Relaxed surfaces of Er6Cu6BeSi5 (P31m)

Miller indices refer to the conventional cell with roughly a = 7.1 Å, c = 7.2 Å. A slab's termination, or an adsorbate's site, needn't be the most stable one. Unless it was free, the lattice is the bulk crystal's, which may come from another functional.

A (0001) slab (2 Be, 12 Cu, 12 Er and 10 Si atoms, net moment 2.3 μB), relaxed in r2SCAN with the first 18 atoms held:
36
Lattice="7.0949 0 0 -3.5474 6.1444 0 0 0 28.1423" pbc="T T F"
Er 4.745 0 11.353
Er 1.175 2.035 11.353
Er -2.373 4.11 11.353
Be 0 0 13.125
Si 3.547 2.048 13.117
Si 0 4.096 13.117
Cu 2.317 0 13.192
Cu -1.159 2.007 13.192
Cu 2.389 4.138 13.192
Er 4.736 0 14.95
Er 1.179 2.042 14.95
Er -2.368 4.102 14.95
Si 2.358 0 16.769
Si -1.179 2.042 16.769
Si 2.368 4.102 16.769
Cu 0 0 16.858
Cu 3.547 2.048 16.86
Cu 0 4.096 16.86
Er 4.748 0 7.717
Er 1.174 2.033 7.717
Er -2.374 4.112 7.717
Si 2.364 0 9.358
Si -1.182 2.048 9.358
Cu 3.547 2.048 9.43
Cu 0 4.096 9.43
Si 2.365 4.097 9.358
Cu 0 0 9.527
Er 4.723 0 18.662
Er 1.186 2.054 18.662
Er -2.362 4.091 18.662
Si 3.547 2.048 20.29
Si 0 4.096 20.29
Be 0 0 20.441
Cu 2.365 0 20.43
Cu -1.183 2.048 20.43
Cu 2.365 4.096 20.43

A (10-11) slab (3 Be, 18 Cu, 18 Er and 15 Si atoms, net moment 0.4 μB), relaxed in r2SCAN with the first 21 atoms held:
54
Lattice="7.0949 0 0 3.5474 9.5492 0 0 0 28.9643" pbc="T T F"
Si 7.095 0.303 11.901
Cu 2.389 0.387 11.917
Er 4.722 7.175 12.343
Si 5.906 4.416 12.682
Cu 3.547 4.485 12.74
Er 4.727 1.709 13.075
Si 7.095 8.534 13.468
Cu 9.484 8.565 13.548
Er 8.293 5.866 13.901
Si 2.368 3.102 14.246
Cu 7.095 3.168 14.309
Er 1.179 0.384 14.652
Be 3.547 7.223 15.041
Cu 5.865 7.274 15.085
Er 4.722 4.557 15.459
Si 5.916 1.777 15.823
Cu 3.547 1.85 15.877
Er 8.284 8.619 16.215
Si 7.095 5.899 16.604
Cu 2.389 5.983 16.621
Er 8.27 3.222 17.047
Er 4.907 1.411 7.76
Si 9.433 8.35 8.004
Cu 7.157 8.501 8.394
Er 8.155 5.653 8.539
Si 7.115 2.946 8.695
Cu 2.364 2.743 8.804
Er 1.09 0.128 9.166
Cu 3.505 6.942 9.483
Si 5.829 6.996 9.556
Er 4.762 4.244 9.95
Be 3.562 1.461 10.168
Cu 5.882 1.583 10.332
Er 8.308 8.436 10.829
Si 2.38 5.678 11.117
Cu 7.086 5.764 11.176
Er 1.166 2.988 11.501
Si 2.356 0.45 17.373
Cu 7.086 0.538 17.473
Er 4.719 7.363 17.688
Si 3.525 4.691 18.244
Cu 5.952 4.788 18.422
Er 4.67 1.996 18.455
Cu 7.104 8.748 19.061
Si 9.435 8.903 19.182
Er 8.309 6.044 19.362
Be 7.124 3.167 19.711
Cu 2.289 3.344 19.786
Er 1.34 0.524 20.182
Cu 3.697 7.366 20.259
Si 5.95 7.076 20.395
Cu 5.792 1.581 20.759
Er 4.802 4.546 20.889
Si 3.514 2.018 21.204
